Relaxed structures from a DFT study of these cases:
- a 2-atom Sb cluster on bare tetragonal W2N(001), of the β-Mo2N type
- a single Sb adatom on bare tetragonal W2N(001), of the β-Mo2N type
- a 3-atom Sb cluster on bare tetragonal W2N(001), of the β-Mo2N type
- a 4-atom Sb cluster on bare tetragonal W2N(001), of the β-Mo2N type
- a 5-atom Sb cluster on bare tetragonal W2N(001), of the β-Mo2N type
- a 6-atom Sb cluster on bare tetragonal W2N(001), of the β-Mo2N type

They can include metastable forms and reference structures, such as a clean host or a free molecule. Learned potentials proposed many of the starting structures, and made any amorphous part.

A slab (N32Sb4W64), relaxed in RPBE with the first 48 atoms held:
100
Lattice="12.1025 0 0 0 12.1025 0 0 0 24.8" pbc="T T F"
W 3.026 0 2
W 9.077 0 2
W 0 3.026 2
W 6.051 3.026 2
W 3.026 6.051 2
W 9.077 6.051 2
W 0 9.077 2
W 6.051 9.077 2
N 4.538 1.513 2.143
N 10.59 1.513 2.143
N 1.513 4.538 2.143
N 7.564 4.538 2.143
N 4.538 7.564 2.143
N 10.59 7.564 2.143
N 1.513 10.59 2.143
N 7.564 10.59 2.143
W 0 0 2.286
W 6.051 0 2.286
W 3.026 3.026 2.286
W 9.077 3.026 2.286
W 0 6.051 2.286
W 6.051 6.051 2.286
W 3.026 9.077 2.286
W 9.077 9.077 2.286
W 1.513 1.513 3.96
W 7.564 1.513 3.96
W 4.538 4.538 3.96
W 10.59 4.538 3.96
W 1.513 7.564 3.96
W 7.564 7.564 3.96
W 4.538 10.59 3.96
W 10.59 10.59 3.96
N 3.026 0 4.103
N 9.077 0 4.103
N 0 3.026 4.103
N 6.051 3.026 4.103
N 3.026 6.051 4.103
N 9.077 6.051 4.103
N 0 9.077 4.103
N 6.051 9.077 4.103
W 4.538 1.513 4.246
W 10.59 1.513 4.246
W 1.513 4.538 4.246
W 7.564 4.538 4.246
W 4.538 7.564 4.246
W 10.59 7.564 4.246
W 1.513 10.59 4.246
W 7.564 10.59 4.246
N 1.506 1.506 6.122
N 7.571 1.52 6.122
N 4.525 4.539 6.138
N 10.583 4.532 6.122
N 1.513 7.551 6.138
N 7.564 7.577 6.138
N 4.552 10.589 6.138
N 10.596 10.596 6.122
W 6.078 0.001 6.23
W 12.087 0.016 6.154
W 2.999 3.025 6.23
W 9.093 3.009 6.154
W -0.001 6.025 6.23
W 6.044 6.058 6.207
W 3.033 9.07 6.207
W 9.078 9.103 6.229
W 3.031 -0.001 6.401
W 6.045 3.026 6.401
W 0.043 3.068 6.37
W 3.04 6.066 6.413
W 9.076 6.057 6.401
W 0.001 9.071 6.401
W 6.037 9.062 6.413
W 9.034 12.06 6.37
W 4.538 1.513 8.085
W 1.494 4.519 8.138
W 7.564 4.538 8.066
W 4.538 7.564 8.08
W 10.589 7.564 8.085
W 1.513 10.59 8.066
W 7.583 10.609 8.138
W 7.54 1.408 8.204
W 10.589 1.513 8.152
W 1.535 1.617 8.204
W 4.595 4.543 8.17
W 10.694 4.562 8.204
W 7.56 7.508 8.17
W 1.517 7.621 8.17
W 4.482 10.586 8.17
W 10.486 10.568 8.204
N 9.017 3.086 8.29
N 0.06 12.042 8.291
N 3.101 3.058 8.464
N 0.033 6.127 8.464
N 6.035 6.068 8.523
N 9.045 9.002 8.464
N 3.042 9.06 8.523
N 5.976 12.07 8.464
Sb 9.133 0.057 10.171
Sb 12.046 2.969 10.172
Sb 9.646 0.582 13.023
Sb 11.523 2.454 13.025

A slab (N32Sb5W64), relaxed in PBEsol with the first 48 atoms held:
101
Lattice="12.1025 0 0 0 12.1025 0 0 0 24.8" pbc="T T F"
W 3.026 0 2
W 9.077 0 2
W 0 3.026 2
W 6.051 3.026 2
W 3.026 6.051 2
W 9.077 6.051 2
W 0 9.077 2
W 6.051 9.077 2
N 4.538 1.513 2.143
N 10.59 1.513 2.143
N 1.513 4.538 2.143
N 7.564 4.538 2.143
N 4.538 7.564 2.143
N 10.59 7.564 2.143
N 1.513 10.59 2.143
N 7.564 10.59 2.143
W 0 0 2.286
W 6.051 0 2.286
W 3.026 3.026 2.286
W 9.077 3.026 2.286
W 0 6.051 2.286
W 6.051 6.051 2.286
W 3.026 9.077 2.286
W 9.077 9.077 2.286
W 1.513 1.513 3.96
W 7.564 1.513 3.96
W 4.538 4.538 3.96
W 10.59 4.538 3.96
W 1.513 7.564 3.96
W 7.564 7.564 3.96
W 4.538 10.59 3.96
W 10.59 10.59 3.96
N 3.026 0 4.103
N 9.077 0 4.103
N 0 3.026 4.103
N 6.051 3.026 4.103
N 3.026 6.051 4.103
N 9.077 6.051 4.103
N 0 9.077 4.103
N 6.051 9.077 4.103
W 4.538 1.513 4.246
W 10.59 1.513 4.246
W 1.513 4.538 4.246
W 7.564 4.538 4.246
W 4.538 7.564 4.246
W 10.59 7.564 4.246
W 1.513 10.59 4.246
W 7.564 10.59 4.246
W 6.053 0.014 6.003
W 12.083 12.086 5.976
N 1.506 1.504 6.08
N 7.563 1.504 6.052
W 3.028 3.03 6.149
W 9.057 3.055 6.136
N 4.537 4.54 6.069
N 10.578 4.546 6.06
W 6.041 6.043 6.114
W 12.091 6.056 6.073
N 1.51 7.561 6.072
N 7.56 7.574 6.061
W 9.087 9.082 6.146
N 4.551 10.59 6.062
N 10.591 10.6 6.064
W 3.032 9.07 6.16
W 0.022 3.024 6.296
W 6.099 3.051 6.279
W 3.051 6.081 6.311
W 9.072 6.062 6.299
W 12.051 9.042 6.28
W 6.024 9.075 6.338
W 3.042 12.085 6.311
W 9.041 12.062 6.292
W 7.561 10.628 7.946
N 12.013 0.001 8.028
W 4.602 1.465 8.025
W 10.659 1.542 7.957
W 1.429 4.511 8.002
W 7.517 4.563 8.011
W 4.542 7.52 7.969
W 10.642 7.547 8.003
W 7.583 7.551 8.049
W 1.436 10.657 8.007
W 1.601 1.612 8.139
W 7.625 1.645 8.079
W 4.605 4.449 8.099
W 10.631 4.45 8.086
W 1.51 7.716 8.099
W 10.507 10.421 8.095
W 4.41 10.579 8.136
N 6.141 12.082 8.07
N 0.013 6.075 8.196
N 3.049 3.079 8.29
N 9.085 3.091 8.29
N 6.035 6.088 8.31
N 3.081 9.05 8.348
N 8.992 9.019 8.356
Sb 6.067 2.94 10.022
Sb 12.078 2.963 10.039
Sb 0.003 9.16 10.027
Sb 1.666 12.038 10.502
Sb 4.465 12.04 10.502

A slab (N32Sb5W64), relaxed in PBEsol with the first 48 atoms held:
101
Lattice="12.1025 0 0 0 12.1025 0 0 0 24.8" pbc="T T F"
W 3.026 0 2
W 9.077 0 2
W 0 3.026 2
W 6.051 3.026 2
W 3.026 6.051 2
W 9.077 6.051 2
W 0 9.077 2
W 6.051 9.077 2
N 4.538 1.513 2.143
N 10.59 1.513 2.143
N 1.513 4.538 2.143
N 7.564 4.538 2.143
N 4.538 7.564 2.143
N 10.59 7.564 2.143
N 1.513 10.59 2.143
N 7.564 10.59 2.143
W 0 0 2.286
W 6.051 0 2.286
W 3.026 3.026 2.286
W 9.077 3.026 2.286
W 0 6.051 2.286
W 6.051 6.051 2.286
W 3.026 9.077 2.286
W 9.077 9.077 2.286
W 1.513 1.513 3.96
W 7.564 1.513 3.96
W 4.538 4.538 3.96
W 10.59 4.538 3.96
W 1.513 7.564 3.96
W 7.564 7.564 3.96
W 4.538 10.59 3.96
W 10.59 10.59 3.96
N 3.026 0 4.103
N 9.077 0 4.103
N 0 3.026 4.103
N 6.051 3.026 4.103
N 3.026 6.051 4.103
N 9.077 6.051 4.103
N 0 9.077 4.103
N 6.051 9.077 4.103
W 4.538 1.513 4.246
W 10.59 1.513 4.246
W 1.513 4.538 4.246
W 7.564 4.538 4.246
W 4.538 7.564 4.246
W 10.59 7.564 4.246
W 1.513 10.59 4.246
W 7.564 10.59 4.246
W 9.076 9.08 5.944
W 0.016 12.083 5.888
W 9.078 3.044 5.987
N 1.495 1.501 6.064
N 7.579 1.527 6.09
N 4.524 4.545 6.086
N 10.586 4.529 6.065
N 1.49 7.569 6.075
N 7.571 7.576 6.058
W 3.006 9.088 6.133
N 4.538 10.598 6.073
N 10.59 10.596 6.095
W 6.068 0.021 6.161
W 3.009 3.015 6.165
W 12.075 6.045 6.167
W 6.035 6.073 6.151
W 6.039 3.014 6.303
W 0.033 3.068 6.329
W 3.009 6.071 6.317
W 9.102 6.083 6.307
W 6.031 9.056 6.316
W 12.086 9.096 6.336
W 3.014 12.099 6.321
W 9.07 12.059 6.344
N 0.047 12.101 7.893
W 4.584 1.568 8.026
N 9.058 3.09 8.025
W 7.525 4.499 7.975
W 1.525 4.566 7.979
W 4.502 7.574 7.965
W 10.549 7.574 7.976
N 9.066 9.026 7.972
W 1.501 10.612 7.959
W 7.605 10.563 7.985
W 7.458 1.446 8.145
W 10.564 1.493 8.064
W 1.511 1.575 8.087
W 4.583 4.491 8.111
W 10.641 4.621 8.074
W 7.512 7.487 8.069
W 1.518 7.576 8.065
W 4.505 10.572 8.06
W 10.594 10.623 8.23
N 2.993 3.058 8.345
N 5.972 6.092 8.329
N 5.996 12.02 8.345
N 0.031 6.092 8.383
N 3.01 9.078 8.356
Sb 6.102 3.08 10.046
Sb 11.704 0.001 10.364
Sb 9.011 9.877 10.428
Sb 9.152 1.915 10.515
Sb 9.641 11.898 12.356

A slab (N32Sb5W64), relaxed in PBEsol with the first 48 atoms held:
101
Lattice="12.1025 0 0 0 12.1025 0 0 0 24.8" pbc="T T F"
W 3.026 0 2
W 9.077 0 2
W 0 3.026 2
W 6.051 3.026 2
W 3.026 6.051 2
W 9.077 6.051 2
W 0 9.077 2
W 6.051 9.077 2
N 4.538 1.513 2.143
N 10.59 1.513 2.143
N 1.513 4.538 2.143
N 7.564 4.538 2.143
N 4.538 7.564 2.143
N 10.59 7.564 2.143
N 1.513 10.59 2.143
N 7.564 10.59 2.143
W 0 0 2.286
W 6.051 0 2.286
W 3.026 3.026 2.286
W 9.077 3.026 2.286
W 0 6.051 2.286
W 6.051 6.051 2.286
W 3.026 9.077 2.286
W 9.077 9.077 2.286
W 1.513 1.513 3.96
W 7.564 1.513 3.96
W 4.538 4.538 3.96
W 10.59 4.538 3.96
W 1.513 7.564 3.96
W 7.564 7.564 3.96
W 4.538 10.59 3.96
W 10.59 10.59 3.96
N 3.026 0 4.103
N 9.077 0 4.103
N 0 3.026 4.103
N 6.051 3.026 4.103
N 3.026 6.051 4.103
N 9.077 6.051 4.103
N 0 9.077 4.103
N 6.051 9.077 4.103
W 4.538 1.513 4.246
W 10.59 1.513 4.246
W 1.513 4.538 4.246
W 7.564 4.538 4.246
W 4.538 7.564 4.246
W 10.59 7.564 4.246
W 1.513 10.59 4.246
W 7.564 10.59 4.246
W 6.059 6.061 5.898
W 9.073 9.092 5.978
W 6.074 12.096 6.022
N 1.512 1.515 6.078
N 7.554 1.511 6.071
N 10.581 4.529 6.076
N 4.548 4.56 6.068
W 12.095 6.044 6.136
N 1.521 7.563 6.067
N 7.575 7.583 6.1
W 3.043 9.1 6.141
N 4.559 10.601 6.063
N 10.582 10.581 6.066
W 12.079 12.088 6.146
W 3.034 3.039 6.156
W 9.071 3.001 6.158
W 9.095 0.027 6.295
W 6.012 3.002 6.317
W 0.028 3.06 6.319
W 2.983 6.006 6.318
W 9.06 6.071 6.331
W 6.034 9.04 6.346
W 0.006 9.072 6.314
W 3.024 12.085 6.329
W 7.528 4.538 7.949
N 6.01 5.967 7.89
W 4.556 1.487 7.966
W 10.589 1.504 8.018
W 1.48 4.537 7.98
W 4.548 7.5 7.959
W 10.569 7.58 7.959
N 9.145 9.062 8.024
W 1.504 10.577 7.974
N 6.013 0.068 8.089
W 1.539 1.521 8.065
W 7.702 1.559 8.102
W 4.468 4.451 8.09
W 10.584 4.588 8.065
W 1.476 7.572 8.053
W 4.448 10.461 8.129
W 7.537 10.563 8.134
W 10.617 10.734 8.102
W 7.488 7.494 8.239
N 0.084 0.026 8.335
N 9.122 3.107 8.341
N 2.974 3.011 8.393
N 0.01 6.053 8.356
N 2.966 9.02 8.359
Sb 9.103 0.042 10.03
Sb 5.764 6.506 10.333
Sb 8.215 8.822 10.558
Sb 5.692 10.768 10.56
Sb 5.963 8.562 12.314

A slab (N32Sb5W64, net moment 0.1 μB), relaxed in r2SCAN+rVV10 with the first 48 atoms held:
101
Lattice="12.1025 0 0 0 12.1025 0 0 0 24.8" pbc="T T F"
W 3.026 0 2
W 9.077 0 2
W 0 3.026 2
W 6.051 3.026 2
W 3.026 6.051 2
W 9.077 6.051 2
W 0 9.077 2
W 6.051 9.077 2
N 4.538 1.513 2.143
N 10.59 1.513 2.143
N 1.513 4.538 2.143
N 7.564 4.538 2.143
N 4.538 7.564 2.143
N 10.59 7.564 2.143
N 1.513 10.59 2.143
N 7.564 10.59 2.143
W 0 0 2.286
W 6.051 0 2.286
W 3.026 3.026 2.286
W 9.077 3.026 2.286
W 0 6.051 2.286
W 6.051 6.051 2.286
W 3.026 9.077 2.286
W 9.077 9.077 2.286
W 1.513 1.513 3.96
W 7.564 1.513 3.96
W 4.538 4.538 3.96
W 10.59 4.538 3.96
W 1.513 7.564 3.96
W 7.564 7.564 3.96
W 4.538 10.59 3.96
W 10.59 10.59 3.96
N 3.026 0 4.103
N 9.077 0 4.103
N 0 3.026 4.103
N 6.051 3.026 4.103
N 3.026 6.051 4.103
N 9.077 6.051 4.103
N 0 9.077 4.103
N 6.051 9.077 4.103
W 4.538 1.513 4.246
W 10.59 1.513 4.246
W 1.513 4.538 4.246
W 7.564 4.538 4.246
W 4.538 7.564 4.246
W 10.59 7.564 4.246
W 1.513 10.59 4.246
W 7.564 10.59 4.246
W 12.089 12.086 5.947
W 6.051 0.016 5.971
W 12.087 6.058 6.032
N 1.505 1.495 6.101
N 7.559 1.491 6.059
W 9.051 3.056 6.141
N 4.536 4.54 6.073
N 10.576 4.543 6.068
W 6.041 6.042 6.105
N 1.506 7.551 6.079
N 7.562 7.581 6.066
N 4.554 10.592 6.074
N 10.601 10.611 6.075
W 3.03 3.028 6.153
W 3.028 9.065 6.167
W 9.092 9.082 6.154
W 0.026 3.023 6.312
W 6.103 3.05 6.291
W 3.057 6.085 6.333
W 9.07 6.065 6.312
W 12.041 9.033 6.291
W 3.044 12.077 6.341
W 9.041 12.054 6.311
W 6.017 9.07 6.358
W 7.56 10.639 7.947
W 4.618 1.456 8.046
W 10.672 1.537 7.962
W 1.417 4.508 7.998
W 7.51 4.573 8.023
W 4.543 7.514 7.972
W 10.656 7.534 8.008
W 1.42 10.663 8.024
N 6.148 12.09 8.042
N 12.012 12.101 8.012
W 7.647 1.67 8.091
W 4.615 4.427 8.111
W 10.627 4.435 8.099
W 7.59 7.539 8.061
W 1.523 7.752 8.114
W 10.488 10.387 8.112
W 1.621 1.636 8.165
N 0.021 6.074 8.157
W 4.398 10.568 8.158
N 3.059 3.09 8.317
N 9.092 3.106 8.315
N 6.024 6.089 8.318
N 8.97 8.998 8.385
N 3.09 9.058 8.386
Sb 6.092 2.955 10.048
Sb 12.069 2.981 10.062
Sb 12.084 9.122 10.055
Sb 1.71 12.033 10.514
Sb 4.512 11.983 10.536

A slab (N32Sb5W64), relaxed in RPBE with the first 48 atoms held:
101
Lattice="12.1025 0 0 0 12.1025 0 0 0 24.8" pbc="T T F"
W 3.026 0 2
W 9.077 0 2
W 0 3.026 2
W 6.051 3.026 2
W 3.026 6.051 2
W 9.077 6.051 2
W 0 9.077 2
W 6.051 9.077 2
N 4.538 1.513 2.143
N 10.59 1.513 2.143
N 1.513 4.538 2.143
N 7.564 4.538 2.143
N 4.538 7.564 2.143
N 10.59 7.564 2.143
N 1.513 10.59 2.143
N 7.564 10.59 2.143
W 0 0 2.286
W 6.051 0 2.286
W 3.026 3.026 2.286
W 9.077 3.026 2.286
W 0 6.051 2.286
W 6.051 6.051 2.286
W 3.026 9.077 2.286
W 9.077 9.077 2.286
W 1.513 1.513 3.96
W 7.564 1.513 3.96
W 4.538 4.538 3.96
W 10.59 4.538 3.96
W 1.513 7.564 3.96
W 7.564 7.564 3.96
W 4.538 10.59 3.96
W 10.59 10.59 3.96
N 3.026 0 4.103
N 9.077 0 4.103
N 0 3.026 4.103
N 6.051 3.026 4.103
N 3.026 6.051 4.103
N 9.077 6.051 4.103
N 0 9.077 4.103
N 6.051 9.077 4.103
W 4.538 1.513 4.246
W 10.59 1.513 4.246
W 1.513 4.538 4.246
W 7.564 4.538 4.246
W 4.538 7.564 4.246
W 10.59 7.564 4.246
W 1.513 10.59 4.246
W 7.564 10.59 4.246
W 12.085 12.087 6.05
W 6.049 0.016 6.077
N 7.564 1.506 6.109
N 4.533 4.538 6.132
N 10.582 4.542 6.119
W 12.094 6.052 6.149
N 1.513 7.561 6.134
N 7.559 7.576 6.12
N 4.549 10.592 6.118
N 10.59 10.599 6.122
N 1.506 1.499 6.151
W 3.028 3.024 6.242
W 9.059 3.056 6.211
W 6.039 6.044 6.191
W 3.025 9.078 6.243
W 9.088 9.082 6.218
W 0.021 3.022 6.383
W 6.094 3.05 6.357
W 3.049 6.08 6.397
W 9.072 6.065 6.377
W 12.055 9.041 6.358
W 6.026 9.079 6.426
W 3.041 12.085 6.403
W 9.04 12.063 6.37
N 12.011 0.006 8.142
W 10.654 1.543 8.074
W 1.429 4.511 8.122
W 7.516 4.568 8.123
W 4.538 7.517 8.078
W 7.584 7.549 8.149
W 10.639 7.545 8.112
W 7.572 10.63 8.054
W 1.432 10.657 8.142
W 4.605 1.463 8.165
W 7.617 1.653 8.182
W 4.61 4.444 8.209
W 10.629 4.453 8.193
W 1.502 7.72 8.209
W 10.514 10.416 8.201
W 4.413 10.583 8.249
N 6.148 12.077 8.185
W 1.596 1.61 8.263
N 0.014 6.076 8.322
N 3.052 3.078 8.435
N 9.081 3.095 8.42
N 6.032 6.094 8.459
N 8.989 9.014 8.5
N 3.08 9.052 8.491
Sb 6.085 2.95 10.219
Sb 12.063 2.982 10.231
Sb 12.088 9.145 10.224
Sb 1.671 12.044 10.7
Sb 4.504 11.979 10.7

A slab (N32Sb5W64, net moment 0.2 μB), relaxed in r2SCAN+rVV10 with the first 48 atoms held:
101
Lattice="12.1025 0 0 0 12.1025 0 0 0 24.8" pbc="T T F"
W 3.026 0 2
W 9.077 0 2
W 0 3.026 2
W 6.051 3.026 2
W 3.026 6.051 2
W 9.077 6.051 2
W 0 9.077 2
W 6.051 9.077 2
N 4.538 1.513 2.143
N 10.59 1.513 2.143
N 1.513 4.538 2.143
N 7.564 4.538 2.143
N 4.538 7.564 2.143
N 10.59 7.564 2.143
N 1.513 10.59 2.143
N 7.564 10.59 2.143
W 0 0 2.286
W 6.051 0 2.286
W 3.026 3.026 2.286
W 9.077 3.026 2.286
W 0 6.051 2.286
W 6.051 6.051 2.286
W 3.026 9.077 2.286
W 9.077 9.077 2.286
W 1.513 1.513 3.96
W 7.564 1.513 3.96
W 4.538 4.538 3.96
W 10.59 4.538 3.96
W 1.513 7.564 3.96
W 7.564 7.564 3.96
W 4.538 10.59 3.96
W 10.59 10.59 3.96
N 3.026 0 4.103
N 9.077 0 4.103
N 0 3.026 4.103
N 6.051 3.026 4.103
N 3.026 6.051 4.103
N 9.077 6.051 4.103
N 0 9.077 4.103
N 6.051 9.077 4.103
W 4.538 1.513 4.246
W 10.59 1.513 4.246
W 1.513 4.538 4.246
W 7.564 4.538 4.246
W 4.538 7.564 4.246
W 10.59 7.564 4.246
W 1.513 10.59 4.246
W 7.564 10.59 4.246
W 9.079 9.086 5.912
W 0.016 12.074 5.856
W 9.078 3.042 5.956
N 1.481 1.487 6.074
N 7.587 1.534 6.109
N 4.524 4.546 6.099
N 10.578 4.516 6.075
N 1.484 7.563 6.083
N 7.583 7.589 6.065
W 3.003 9.09 6.144
N 4.54 10.601 6.083
N 10.589 10.596 6.118
W 6.073 0.027 6.175
W 3.002 3.008 6.174
W 12.068 6.039 6.183
W 6.04 6.083 6.159
W 3.018 -0.001 6.345
W 6.03 3.011 6.322
W 3.005 6.073 6.332
W 9.107 6.088 6.322
W 6.032 9.057 6.337
W 0.043 3.078 6.353
W 12.092 9.098 6.357
W 9.063 12.052 6.373
N 9.067 9.035 7.945
N 0.045 12.1 7.86
W 4.593 1.573 8.04
N 9.06 3.095 8
W 7.529 4.497 7.975
W 1.53 4.569 7.988
W 4.497 7.576 7.965
W 10.54 7.58 7.98
W 1.494 10.615 7.962
W 7.616 10.554 7.992
W 10.567 1.487 8.082
W 1.51 1.592 8.105
W 4.586 4.483 8.129
W 10.651 4.65 8.092
W 7.507 7.461 8.083
W 1.529 7.585 8.081
W 4.505 10.572 8.076
W 7.438 1.438 8.17
W 10.603 10.63 8.268
N 2.998 3.063 8.373
N 0.05 6.112 8.418
N 5.95 6.089 8.351
N 3.011 9.085 8.392
N 5.987 12 8.387
Sb 6.11 3.098 10.074
Sb 11.777 0.019 10.357
Sb 9.023 9.839 10.447
Sb 9.192 1.936 10.526
Sb 9.706 11.89 12.34

A slab (N32Sb5W64), relaxed in RPBE with the first 48 atoms held:
101
Lattice="12.1025 0 0 0 12.1025 0 0 0 24.8" pbc="T T F"
W 3.026 0 2
W 9.077 0 2
W 0 3.026 2
W 6.051 3.026 2
W 3.026 6.051 2
W 9.077 6.051 2
W 0 9.077 2
W 6.051 9.077 2
N 4.538 1.513 2.143
N 10.59 1.513 2.143
N 1.513 4.538 2.143
N 7.564 4.538 2.143
N 4.538 7.564 2.143
N 10.59 7.564 2.143
N 1.513 10.59 2.143
N 7.564 10.59 2.143
W 0 0 2.286
W 6.051 0 2.286
W 3.026 3.026 2.286
W 9.077 3.026 2.286
W 0 6.051 2.286
W 6.051 6.051 2.286
W 3.026 9.077 2.286
W 9.077 9.077 2.286
W 1.513 1.513 3.96
W 7.564 1.513 3.96
W 4.538 4.538 3.96
W 10.59 4.538 3.96
W 1.513 7.564 3.96
W 7.564 7.564 3.96
W 4.538 10.59 3.96
W 10.59 10.59 3.96
N 3.026 0 4.103
N 9.077 0 4.103
N 0 3.026 4.103
N 6.051 3.026 4.103
N 3.026 6.051 4.103
N 9.077 6.051 4.103
N 0 9.077 4.103
N 6.051 9.077 4.103
W 4.538 1.513 4.246
W 10.59 1.513 4.246
W 1.513 4.538 4.246
W 7.564 4.538 4.246
W 4.538 7.564 4.246
W 10.59 7.564 4.246
W 1.513 10.59 4.246
W 7.564 10.59 4.246
W 0.016 12.085 5.949
W 9.072 9.082 6.008
N 1.496 1.503 6.124
W 9.078 3.04 6.062
N 10.586 4.531 6.126
N 1.49 7.567 6.139
N 7.566 7.575 6.116
N 4.54 10.601 6.139
N 7.582 1.525 6.161
W 3.015 3.016 6.249
N 4.524 4.544 6.155
W 12.076 6.044 6.242
W 6.035 6.068 6.232
W 3.005 9.088 6.209
N 10.59 10.597 6.169
W 6.07 0.025 6.25
W 6.038 3.018 6.394
W 0.029 3.063 6.415
W 3.007 6.071 6.404
W 9.098 6.083 6.386
W 6.032 9.061 6.4
W 12.085 9.096 6.426
W 3.016 12.101 6.406
W 9.073 12.063 6.444
N 0.04 12.097 7.991
W 4.583 1.57 8.149
N 9.058 3.091 8.14
W 7.523 4.505 8.093
W 1.52 4.562 8.091
W 4.504 7.578 8.074
W 10.55 7.567 8.083
N 9.074 9.032 8.072
W 1.502 10.61 8.065
W 7.607 10.564 8.103
W 10.566 1.49 8.21
W 1.513 1.574 8.191
W 4.585 4.492 8.229
W 10.642 4.624 8.179
W 7.515 7.492 8.169
W 1.519 7.579 8.171
W 4.504 10.576 8.166
W 7.46 1.458 8.266
W 10.591 10.624 8.373
N 2.989 3.06 8.494
N 0.035 6.094 8.54
N 5.973 6.1 8.475
N 3.011 9.08 8.516
N 5.996 12.018 8.497
Sb 6.087 3.089 10.25
Sb 11.759 12.085 10.544
Sb 9.009 9.816 10.612
Sb 9.168 1.938 10.722
Sb 9.672 11.863 12.57

A slab (N32Sb6W64), relaxed in PBEsol with the first 48 atoms held:
102
Lattice="12.1025 0 0 0 12.1025 0 0 0 24.8" pbc="T T F"
W 3.026 0 2
W 9.077 0 2
W 0 3.026 2
W 6.051 3.026 2
W 3.026 6.051 2
W 9.077 6.051 2
W 0 9.077 2
W 6.051 9.077 2
N 4.538 1.513 2.143
N 10.59 1.513 2.143
N 1.513 4.538 2.143
N 7.564 4.538 2.143
N 4.538 7.564 2.143
N 10.59 7.564 2.143
N 1.513 10.59 2.143
N 7.564 10.59 2.143
W 0 0 2.286
W 6.051 0 2.286
W 3.026 3.026 2.286
W 9.077 3.026 2.286
W 0 6.051 2.286
W 6.051 6.051 2.286
W 3.026 9.077 2.286
W 9.077 9.077 2.286
W 1.513 1.513 3.96
W 7.564 1.513 3.96
W 4.538 4.538 3.96
W 10.59 4.538 3.96
W 1.513 7.564 3.96
W 7.564 7.564 3.96
W 4.538 10.59 3.96
W 10.59 10.59 3.96
N 3.026 0 4.103
N 9.077 0 4.103
N 0 3.026 4.103
N 6.051 3.026 4.103
N 3.026 6.051 4.103
N 9.077 6.051 4.103
N 0 9.077 4.103
N 6.051 9.077 4.103
W 4.538 1.513 4.246
W 10.59 1.513 4.246
W 1.513 4.538 4.246
W 7.564 4.538 4.246
W 4.538 7.564 4.246
W 10.59 7.564 4.246
W 1.513 10.59 4.246
W 7.564 10.59 4.246
N 1.506 1.519 6.049
W 2.996 3.006 5.979
W 9.106 3.045 5.974
N 10.595 4.533 6.049
N 7.577 1.523 6.088
N 4.526 4.528 6.086
W 12.084 6.07 6.133
N 1.508 7.568 6.059
N 7.561 7.566 6.063
W 3.025 9.081 6.076
W 9.077 9.072 6.074
N 4.539 10.587 6.063
N 10.593 10.585 6.058
W 0.016 12.085 6.134
W 6.05 6.068 6.156
W 6.05 12.087 6.154
W 9.052 -0.001 6.295
W -0.001 3.025 6.285
W 6.052 3.026 6.293
W 3.05 6.052 6.296
W 9.122 6.08 6.279
W 0 9.077 6.285
W 6.051 9.077 6.309
W 2.976 12.071 6.278
W 10.52 1.484 7.963
W 4.476 1.604 8.015
N 2.946 3.039 8.036
N 9.158 3.012 8.028
W 7.627 4.445 8.018
W 1.582 4.569 7.962
W 4.452 7.548 8.006
W 10.535 7.579 8.002
W 1.567 10.574 8.004
W 7.651 10.604 8.004
W 1.457 1.37 8.078
W 7.47 1.406 8.147
W 4.631 4.642 8.145
W 10.649 4.682 8.078
W 7.595 7.435 8.093
W 1.547 7.481 8.081
W 4.506 10.715 8.092
W 10.558 10.672 8.081
N 3.03 9.084 8.211
N 9.073 9.069 8.208
N 0.018 6.11 8.291
N 6.061 6.095 8.309
N 12.086 12.045 8.293
N 6.04 12.057 8.307
Sb 3.026 0.083 10.019
Sb 9.109 0.059 10.048
Sb 2.993 5.986 10.049
Sb 9.079 5.97 10.019
Sb 4.667 2.999 10.507
Sb 7.471 3.047 10.513
